Relaxed surfaces of BeSi3Pt6Ir2 (P-4m2)

Miller indices refer to the conventional cell with roughly a = 4.0 Å, c = 11.2 Å. A slab's termination, or an adsorbate's site, needn't be the most stable one. Unless it was free, the lattice is the bulk crystal's, which may come from another functional.

A (001) slab (1 Be, 2 Ir, 6 Pt and 3 Si atoms), relaxed in r2SCAN with the first 6 atoms held:
12
Lattice="3.9669 0 0 0 3.9669 0 0 0 24.1805" pbc="T T F"
Si 1.983 1.983 9.951
Pt 1.983 0 11.355
Ir 0 1.983 11.353
Si 0 0 12.77
Ir 1.983 0 14.187
Pt 0 1.983 14.185
Be 0 0 7.459
Pt 1.983 0 8.481
Pt 0 1.983 8.481
Si 1.983 1.983 15.62
Pt 1.983 0 16.975
Pt 0 1.983 16.982

A (100) slab (3 Be, 6 Ir, 18 Pt and 9 Si atoms), relaxed in r2SCAN with the first 12 atoms held:
36
Lattice="3.9669 0 0 0 11.2197 0 0 0 24.2372" pbc="T T F"
Be 0 0 11.127
Pt 1.983 1.36 11.127
Ir 1.983 4.193 11.127
Si 0 5.61 11.127
Pt 1.983 7.025 11.127
Pt 1.983 9.86 11.127
Pt 0 1.359 13.11
Si 1.983 2.791 13.11
Pt 0 4.195 13.11
Ir 0 7.027 13.11
Si 1.983 8.429 13.11
Pt 0 9.86 13.11
Si 0 5.544 7.138
Pt 1.983 1.394 7.216
Ir 1.983 4.121 7.182
Pt 1.983 6.956 7.16
Pt 1.983 9.857 7.21
Be 0 11.213 7.288
Ir 0 7.021 9.135
Si 1.983 8.406 9.104
Pt 0 1.361 9.185
Si 1.983 2.792 9.159
Pt 0 4.196 9.158
Pt 0 9.841 9.178
Pt 1.983 1.338 15.058
Ir 1.983 4.198 15.09
Si 0 5.608 15.104
Pt 1.983 7.028 15.082
Pt 1.983 9.85 15.078
Be 0 11.199 15.09
Pt 0 1.357 17.014
Si 1.983 2.753 17.035
Ir 0 6.985 17.042
Pt 0 9.806 17.01
Pt 0 4.183 17.079
Si 1.983 8.393 17.103

A (102) slab (4 Be, 8 Ir, 24 Pt and 12 Si atoms), relaxed in r2SCAN with the first 24 atoms held:
48
Lattice="3.9669 0 0 0 13.7414 0 0 0 25.7059" pbc="T T F"
Ir 1.983 1.133 10.415
Ir 0 4.592 10.432
Pt 1.983 8.051 10.449
Pt 0 11.416 10.399
Si 0 2.29 11.234
Si 1.983 5.737 11.242
Be 0 9.161 11.234
Si 1.983 12.585 11.226
Pt 1.983 10.271 12.019
Pt 0 13.731 12.036
Pt 1.983 3.445 12.051
Pt 0 6.905 12.068
Pt 0 9.125 13.638
Ir 0 2.302 13.671
Pt 1.983 5.761 13.688
Ir 1.983 12.584 13.654
Si 0 0 14.473
Si 1.983 3.447 14.481
Be 0 6.87 14.473
Si 1.983 10.294 14.464
Pt 1.983 1.155 15.289
Pt 0 4.615 15.307
Pt 1.983 7.981 15.258
Pt 0 11.441 15.275
Ir 1.983 3.437 7.261
Ir 0 6.893 7.263
Pt 1.983 10.321 7.287
Pt 0 13.701 7.293
Si 0 4.6 7.943
Si 1.983 8.036 7.943
Si 1.983 1.138 7.962
Be 0 11.422 8.017
Pt 0 2.299 8.817
Pt 1.983 5.747 8.832
Pt 1.983 12.544 8.795
Pt 0 9.187 8.85
Ir 0 0.009 16.913
Pt 1.983 3.485 16.913
Pt 0 6.828 16.86
Ir 1.983 10.288 16.897
Be 0 4.599 17.69
Si 1.983 7.991 17.703
Si 0 11.436 17.727
Si 1.983 1.157 17.763
Pt 0 2.343 18.422
Pt 1.983 5.718 18.409
Pt 0 9.122 18.435
Pt 1.983 12.588 18.453

A (101) slab (3 Be, 6 Ir, 18 Pt and 9 Si atoms), relaxed in r2SCAN with the first 14 atoms held:
36
Lattice="3.9669 0 0 0 11.9003 0 0 0 25.5214" pbc="T T F"
Pt 0 1.972 10.881
Pt 1.983 7.974 10.9
Be 0 9.256 11.353
Ir 0 4.642 11.825
Pt 1.983 10.538 11.806
Si 1.983 5.963 12.293
Ir 1.983 1.308 12.751
Pt 0 7.313 12.77
Si 0 2.644 13.223
Pt 1.983 3.978 13.695
Pt 0 9.876 13.676
Si 1.983 11.226 14.153
Pt 0 0.649 14.621
Pt 1.983 6.652 14.64
Pt 1.983 9.349 7.303
Be 0 10.535 7.773
Pt 1.983 0.038 8.157
Ir 0 5.996 8.156
Si 1.983 7.274 8.497
Ir 1.983 2.606 9.021
Pt 0 8.616 9.085
Si 0 3.962 9.414
Pt 1.983 5.284 9.961
Pt 0 11.204 9.986
Si 1.983 0.663 10.439
Be 0 7.91 15.071
Pt 1.983 9.2 15.494
Ir 0 3.318 15.578
Si 1.983 4.628 16.084
Pt 0 5.971 16.453
Ir 1.983 11.883 16.47
Si 0 1.295 16.998
Pt 0 8.504 17.338
Pt 1.983 2.599 17.372
Si 1.983 9.851 17.816
Pt 0 11.128 18.234

A (114) slab (6 Be, 12 Ir, 36 Pt and 18 Si atoms), relaxed in r2SCAN:
72
Lattice="5.61 0 0 0 15.8673 0 0 0 24.2982" pbc="T T F"
Si 2.782 2.018 7.174
Pt 1.376 3.999 7.18
Ir 4.207 3.983 7.224
Si 2.835 5.98 7.185
Pt 1.422 7.967 7.197
Ir 4.255 7.954 7.246
Si 2.875 9.923 7.229
Pt 1.416 15.847 7.231
Pt 4.169 15.85 7.224
Pt 1.434 11.878 7.276
Pt 4.282 11.89 7.27
Be 2.817 13.831 7.314
Ir 1.368 1.987 9.169
Pt 4.179 1.996 9.183
Si 5.597 3.985 9.163
Ir 1.394 5.972 9.177
Pt 4.199 5.975 9.204
Si 0.021 7.954 9.183
Pt 1.421 9.942 9.234
Be 0.014 11.881 9.189
Pt 1.378 13.838 9.166
Pt 4.21 13.833 9.173
Si 5.583 15.855 9.161
Pt 4.23 9.94 9.254
Si 2.787 13.873 11.148
Pt 1.375 15.86 11.148
Ir 4.186 15.858 11.147
Si 2.778 1.984 11.154
Pt 1.383 3.979 11.159
Ir 4.193 3.979 11.17
Si 2.792 5.966 11.156
Pt 1.404 7.966 11.188
Pt 4.213 7.963 11.192
Be 2.808 9.914 11.163
Pt 1.396 11.865 11.153
Pt 4.202 11.871 11.152
Si 5.583 -0.001 13.144
Si 5.592 3.977 13.15
Pt 1.397 5.979 13.146
Pt 4.201 5.985 13.145
Be 0.003 7.936 13.135
Pt 1.408 9.887 13.106
Pt 4.209 9.885 13.11
Si 5.597 11.885 13.142
Ir 1.388 13.871 13.128
Pt 4.188 13.871 13.139
Ir 1.381 1.992 13.151
Pt 4.181 1.991 13.15
Pt 1.425 7.91 15.045
Si 2.778 1.995 15.137
Pt 1.405 4.017 15.125
Pt 4.183 4.013 15.132
Be 2.819 5.969 15.109
Pt 4.226 7.909 15.065
Si 2.826 9.897 15.115
Pt 1.394 11.876 15.094
Ir 4.199 11.878 15.121
Si 2.792 13.865 15.135
Pt 1.374 15.854 15.115
Ir 4.173 15.863 15.129
Be 0.012 4.02 16.984
Pt 1.477 5.96 17.028
Pt 4.239 5.972 17.022
Pt 1.364 2.001 17.075
Pt 4.221 2.003 17.067
Si 0.07 7.927 17.07
Ir 1.45 9.897 17.052
Pt 4.227 9.883 17.102
Si 0.03 11.87 17.114
Ir 1.402 13.867 17.074
Pt 4.181 13.852 17.118
Si 5.587 15.832 17.124

A (113) slab (5 Be, 10 Ir, 30 Pt and 15 Si atoms), relaxed in r2SCAN with the first 22 atoms held:
60
Lattice="5.61 0 0 2.805 14.0248 0 0 0 25.2337" pbc="T T F"
Si 5.61 4.488 10.526
Ir 1.403 2.513 10.798
Pt 4.208 2.514 10.799
Si 5.61 0.55 11.079
Pt 4.208 12.588 11.342
Pt 7.013 12.588 11.342
Be 2.805 10.659 11.648
Pt 4.208 8.73 11.954
Pt 7.013 8.729 11.954
Si 2.805 6.743 12.217
Pt 1.403 4.778 12.497
Ir 4.208 4.78 12.498
Si 2.805 2.805 12.77
Pt 1.403 0.831 13.043
Ir 4.208 0.83 13.042
Si 5.61 12.891 13.323
Pt 4.208 10.905 13.586
Pt 7.013 10.905 13.586
Be 5.61 8.976 13.892
Pt 4.208 7.046 14.198
Pt 7.013 7.047 14.198
Si 5.61 5.06 14.461
Pt 4.323 11.937 7.539
Pt 7 11.921 7.542
Be 2.839 13.552 7.582
Si 2.874 10.035 7.779
Pt 7.026 8.132 8.006
Ir 4.268 8.127 8.054
Si 2.848 6.197 8.272
Pt 1.388 4.259 8.546
Ir 4.237 4.253 8.583
Si 2.81 2.348 8.808
Pt 1.465 0.331 9.072
Pt 4.185 0.333 9.06
Be 5.633 12.373 9.412
Pt 4.231 10.383 9.778
Pt 7.032 10.38 9.764
Si 5.631 8.416 9.984
Ir 1.404 6.465 10.26
Pt 4.205 6.47 10.282
Ir 1.392 3.1 14.744
Pt 4.195 3.095 14.736
Si 5.61 1.126 15.011
Ir 4.21 13.179 15.281
Pt 7.012 13.173 15.259
Si 2.832 11.225 15.558
Pt 7.047 9.25 15.757
Pt 4.23 9.251 15.777
Be 2.831 7.227 16.098
Pt 1.415 5.309 16.465
Pt 4.203 5.294 16.465
Si 2.797 3.323 16.717
Ir 4.231 1.388 16.947
Pt 1.385 1.379 16.988
Si 5.652 13.462 17.264
Pt 4.235 11.508 17.524
Ir 7.075 11.517 17.478
Si 5.693 9.594 17.742
Pt 4.276 7.628 17.879
Pt 7.117 7.639 17.903

A (110) slab (4 Be, 8 Ir, 24 Pt and 12 Si atoms), relaxed in r2SCAN with the first 20 atoms held:
48
Lattice="5.61 0 0 0 11.2197 0 0 0 25.54" pbc="T T F"
Pt 1.403 1.36 11.368
Pt 4.208 1.359 11.368
Ir 1.403 4.193 11.368
Pt 4.208 4.195 11.368
Pt 1.403 7.025 11.368
Ir 4.208 7.027 11.368
Pt 1.403 9.86 11.368
Pt 4.208 9.86 11.368
Be 2.805 0 12.77
Si 0 2.791 12.77
Si 2.805 5.61 12.77
Si 0 8.429 12.77
Pt 1.403 1.359 14.173
Pt 4.208 1.36 14.173
Pt 1.403 4.195 14.173
Ir 4.208 4.193 14.173
Ir 1.403 7.027 14.173
Pt 4.208 7.025 14.173
Pt 1.403 9.86 14.173
Pt 4.208 9.86 14.173
Si 0.057 8.357 7.405
Be 2.845 0.116 7.625
Pt 4.164 6.942 8.522
Pt 1.425 9.873 8.547
Pt 4.249 9.859 8.531
Pt 1.363 1.447 8.551
Pt 4.299 1.469 8.558
Pt 1.42 4.219 8.607
Ir 1.458 6.979 8.601
Ir 4.211 4.189 8.687
Be 0.009 0.018 9.918
Si 2.792 2.766 9.938
Si 0.007 5.615 9.943
Si 2.832 8.441 9.934
Si 2.839 2.783 15.604
Si 0.001 5.607 15.6
Si 2.788 8.44 15.599
Be 0.008 11.216 15.579
Ir 4.227 7.073 16.939
Pt 1.376 9.846 16.909
Pt 4.242 9.828 16.9
Pt 1.487 1.293 16.957
Pt 4.25 1.311 16.982
Ir 1.436 4.205 16.995
Pt 4.239 4.19 17.042
Pt 1.327 7.096 16.996
Si 2.807 5.715 18.147
Si 0.101 2.696 18.151

A (201) slab (6 Be, 12 Ir, 36 Pt and 18 Si atoms), relaxed in r2SCAN with the first 26 atoms held:
72
Lattice="3.9669 0 0 0 22.7873 0 0 0 26.0389" pbc="T T F"
Pt 1.983 9.019 11.066
Pt 0 20.413 11.066
Be 0 10.358 11.303
Pt 0 0.303 11.54
Pt 1.983 11.697 11.54
Si 1.983 1.712 11.789
Pt 0 3.095 12.033
Ir 1.983 14.487 12.033
Si 0 15.882 12.28
Ir 0 5.884 12.526
Pt 1.983 17.275 12.526
Si 1.983 7.264 12.77
Pt 0 8.674 13.019
Pt 1.983 20.068 13.019
Be 0 21.406 13.256
Pt 0 11.351 13.493
Pt 1.983 22.745 13.493
Si 1.983 12.761 13.742
Ir 1.983 2.748 13.986
Pt 0 14.143 13.986
Si 0 4.143 14.233
Pt 1.983 5.536 14.479
Ir 0 16.932 14.479
Si 1.983 18.313 14.723
Pt 1.983 8.329 14.973
Pt 0 19.722 14.973
Pt 1.983 9.797 7.278
Be 0 11.025 7.56
Pt 1.983 12.477 7.728
Pt 0 1.082 7.791
Si 1.983 2.378 7.944
Pt 0 3.843 8.143
Ir 1.983 15.135 8.131
Si 0 16.53 8.342
Ir 0 6.55 8.635
Pt 1.983 17.914 8.61
Si 1.983 7.926 8.773
Pt 1.983 20.702 9.129
Pt 0 9.315 9.151
Be 0 22.08 9.358
Pt 1.983 0.579 9.625
Pt 0 12.044 9.641
Si 1.983 13.47 9.866
Ir 1.983 3.456 10.099
Pt 0 14.847 10.093
Si 0 4.857 10.327
Pt 1.983 6.25 10.577
Ir 0 17.632 10.568
Si 1.983 19.002 10.786
Be 0 9.657 15.201
Pt 1.983 10.995 15.409
Pt 0 22.386 15.443
Si 1.983 0.997 15.67
Pt 0 2.397 15.914
Ir 1.983 13.793 15.935
Si 0 15.171 16.176
Ir 0 5.204 16.429
Pt 1.983 16.584 16.404
Si 1.983 6.561 16.747
Pt 0 7.982 16.864
Pt 1.983 19.42 16.913
Be 0 20.699 17.162
Pt 0 10.68 17.345
Pt 1.983 22.103 17.395
Si 1.983 12.041 17.611
Ir 1.983 1.949 17.838
Pt 0 13.436 17.905
Si 0 3.367 18.123
Pt 1.983 4.699 18.292
Ir 0 16.143 18.31
Si 1.983 17.553 18.634
Pt 0 18.875 18.727

A (112) slab (5 Be, 10 Ir, 30 Pt and 15 Si atoms), relaxed in r2SCAN with the first 22 atoms held:
60
Lattice="5.61 0 0 0 12.5441 0 0 0 26.8643" pbc="T T F"
Pt 1.403 11.878 11.531
Pt 4.208 11.878 11.531
Pt 1.403 5.656 11.556
Ir 4.208 5.658 11.557
Si 2.805 3.763 12.178
Be 0 10.035 12.178
Pt 1.403 1.87 12.799
Ir 4.208 1.868 12.798
Pt 1.403 8.192 12.824
Pt 4.208 8.192 12.824
Si 0 6.284 13.438
Si 2.805 12.531 13.426
Pt 1.403 10.624 14.04
Pt 4.208 10.624 14.04
Ir 1.403 4.403 14.066
Pt 4.208 4.401 14.065
Si 0 2.509 14.687
Be 2.805 8.781 14.687
Ir 1.403 0.614 15.307
Pt 4.208 0.616 15.308
Pt 1.403 6.937 15.333
Pt 4.208 6.938 15.333
Be 0.023 12.17 7.644
Ir 4.257 4.382 7.923
Pt 1.439 4.454 7.883
Pt 1.497 10.567 7.901
Pt 4.171 10.561 7.898
Si 2.814 2.578 8.393
Si 0.029 8.763 8.477
Pt 4.155 6.924 8.942
Pt 1.462 0.658 8.981
Pt 4.181 0.657 8.977
Ir 1.414 6.939 9.035
Si 5.609 5.089 9.679
Be 2.82 11.308 9.68
Ir 1.392 3.127 10.299
Pt 4.215 3.124 10.317
Pt 1.411 9.422 10.382
Pt 4.213 9.409 10.363
Si 0.002 1.226 10.889
Si 2.816 7.522 10.904
Si 2.797 5.047 15.968
Si 0.02 11.297 15.966
Pt 1.388 3.157 16.545
Pt 1.434 9.393 16.509
Pt 4.251 9.383 16.489
Ir 4.186 3.162 16.551
Si 2.791 1.217 17.193
Be 0.034 7.468 17.157
Pt 1.392 5.631 17.876
Pt 4.204 5.649 17.874
Pt 1.44 11.827 17.908
Ir 4.202 11.856 17.877
Si 5.586 3.791 18.443
Si 2.895 9.947 18.417
Pt 1.468 8.119 18.889
Pt 4.341 8.129 18.91
Ir 1.414 1.971 19.003
Pt 4.135 1.98 19.044
Si 5.6 0.228 19.513

A (110) slab (8 Be, 16 Ir, 48 Pt and 24 Si atoms), relaxed in r2SCAN:
96
Lattice="11.2197 0 0 0 11.22 0 0 0 25.54" pbc="T T F"
Si 5.584 2.938 7.417
Si 8.446 11.061 7.387
Si 2.811 11.197 7.391
Be 11.189 2.908 7.62
Pt 1.356 1.413 8.533
Ir 4.197 1.432 8.541
Pt 7.025 1.393 8.482
Pt 9.838 1.376 8.513
Pt 4.107 4.336 8.55
Pt 4.269 9.741 8.515
Pt 1.367 9.783 8.546
Pt 1.368 4.298 8.596
Ir 7.039 4.272 8.604
Pt 9.779 4.284 8.592
Pt 6.997 7.009 8.638
Ir 7.008 9.748 8.611
Pt 9.916 9.745 8.583
Pt 1.392 6.98 8.685
Ir 4.198 7.033 8.743
Pt 9.874 6.957 8.667
Be 0.009 0.002 9.92
Si 2.766 2.839 9.922
Si 8.43 2.797 9.922
Si 5.609 11.21 9.916
Si 5.607 5.605 9.988
Be 11.213 5.588 9.99
Si 2.777 8.438 9.973
Si 8.452 8.376 9.952
Pt 4.188 1.407 11.341
Ir 7.025 1.397 11.329
Pt 9.86 1.407 11.349
Pt 1.361 1.416 11.359
Pt 1.354 4.211 11.413
Ir 4.171 4.215 11.375
Pt 7.019 4.198 11.387
Pt 9.846 4.197 11.405
Pt 1.362 7.011 11.422
Pt 4.193 7.016 11.437
Ir 7.034 7.002 11.399
Pt 9.86 6.995 11.414
Pt 1.36 9.818 11.361
Ir 4.207 9.81 11.36
Pt 7.035 9.804 11.376
Pt 9.866 9.801 11.361
Si 8.438 0 12.732
Si 5.594 2.8 12.747
Si 2.794 11.214 12.739
Be 11.218 2.803 12.759
Si 2.781 5.61 12.808
Si 8.425 5.604 12.801
Be 0.001 8.413 12.781
Si 5.626 8.41 12.793
Pt 1.36 1.385 14.126
Ir 4.186 1.392 14.141
Pt 7.027 1.406 14.103
Pt 9.858 1.401 14.118
Pt 1.374 9.807 14.135
Pt 9.866 9.821 14.127
Pt 1.353 4.191 14.179
Pt 4.185 4.194 14.164
Ir 7.013 4.2 14.18
Pt 9.86 4.208 14.179
Pt 1.36 7.017 14.191
Ir 4.195 7.007 14.211
Pt 7.032 7.017 14.199
Pt 9.859 7.026 14.181
Pt 4.2 9.808 14.153
Ir 7.048 9.825 14.165
Si 2.768 2.766 15.588
Si 8.443 2.828 15.567
Si 5.611 5.6 15.624
Be 11.21 5.612 15.62
Si 2.79 8.407 15.618
Si 8.454 8.449 15.618
Be 0.007 11.198 15.55
Si 5.613 11.215 15.552
Ir 7.022 1.423 16.797
Pt 1.345 1.347 16.873
Pt 4.223 1.399 16.902
Pt 9.827 1.37 16.855
Ir 4.212 4.138 16.929
Pt 1.44 9.894 16.948
Ir 4.18 9.882 16.936
Pt 9.851 9.908 16.944
Pt 1.303 4.135 16.957
Pt 6.951 4.131 17.025
Pt 9.852 4.173 16.994
Pt 1.382 6.986 17.027
Ir 7.022 7.042 16.999
Pt 9.863 7.023 17.007
Pt 7.113 9.946 16.99
Pt 4.195 7.003 17.058
Be 0.03 8.518 17.92
Si 8.409 5.587 18.149
Si 5.636 8.548 18.124
Si 2.774 5.45 18.153

A (100) slab (6 Be, 12 Ir, 36 Pt and 18 Si atoms), relaxed in r2SCAN:
72
Lattice="3.9669 0 0 0 22.4394 0 0 0 26.2206" pbc="T T F"
Pt 0 4.258 7.235
Si 1.983 8.384 7.209
Pt 0 1.487 7.349
Si 1.983 2.794 7.277
Ir 0 6.95 7.296
Pt 0 9.704 7.344
Pt 1.983 12.643 9.142
Ir 1.983 15.359 9.099
Si 0 16.768 9.052
Pt 1.983 18.181 9.058
Pt 1.983 21.058 9.122
Be 0 0.017 9.189
Ir 1.983 4.214 9.236
Si 0 5.62 9.244
Pt 1.983 9.917 9.23
Be 0 11.205 9.19
Pt 1.983 1.316 9.25
Pt 1.983 7.044 9.252
Ir 0 18.255 11.03
Si 1.983 19.638 11.004
Pt 0 12.583 11.112
Si 1.983 14.015 11.085
Pt 0 15.423 11.073
Pt 0 21.082 11.089
Pt 0 1.369 11.208
Si 1.983 2.794 11.189
Pt 0 4.206 11.21
Ir 0 7.045 11.217
Si 1.983 8.459 11.202
Pt 0 9.869 11.212
Ir 1.983 15.421 13.045
Si 0 16.853 13.025
Pt 1.983 18.267 13.022
Pt 1.983 21.081 13.033
Be 0 11.217 13.119
Pt 1.983 12.58 13.065
Be 0 22.437 13.102
Pt 1.983 1.36 13.156
Ir 1.983 4.201 13.176
Si 0 5.634 13.195
Pt 1.983 7.047 13.199
Pt 1.983 9.861 13.187
Pt 0 12.589 15.013
Si 1.983 14.014 15.031
Pt 0 15.426 15.01
Ir 0 18.265 15.004
Si 1.983 19.678 15.018
Pt 0 21.088 15.009
Pt 0 1.364 15.109
Si 1.983 2.795 15.136
Pt 0 4.204 15.148
Pt 0 9.862 15.131
Ir 0 7.035 15.191
Si 1.983 8.419 15.217
Be 0 11.237 17.032
Pt 1.983 12.536 16.97
Ir 1.983 15.434 16.985
Si 0 16.84 16.977
Pt 1.983 18.263 16.968
Pt 1.983 21.136 16.991
Be 0 22.424 17.03
Pt 1.983 1.423 17.078
Ir 1.983 4.139 17.122
Pt 1.983 9.838 17.099
Si 0 5.548 17.169
Pt 1.983 6.962 17.162
Pt 0 12.706 18.872
Si 1.983 14.014 18.943
Ir 0 18.17 18.925
Pt 0 20.923 18.876
Pt 0 15.478 18.985
Si 1.983 19.604 19.011
